Relaxed crystal structures

ZnGeO3 (R3c), relaxed in r2SCAN+rVV10:
{"group": "R3c", "cell": {"a": 5.007, "c": 13.002}, "sites": [["Zn", "6a", 0, 0, 0], ["Ge", "6a", 0, 0, 0.2244], ["O", "18b", 0.0541, 0.3449, 0.2975]]}

Sr2ZnMoO6 (P21/c), relaxed in r2SCAN+rVV10:
{"group": "P2_1/n", "cell": {"a": 5.6, "b": 5.573, "c": 7.879, "beta": 90.06}, "sites": [["Sr", "4e", 0.9973, 0.5164, 0.2495], ["Zn", "2a", 0, 0, 0], ["Mo", "2d", 0, 0, 0.5], ["O", "4e", 0.0528, 0.9945, 0.2603], ["O", "4e", 0.7167, 0.7628, 0.0274], ["O", "4e", 0.7607, 0.2815, 0.0273]]}
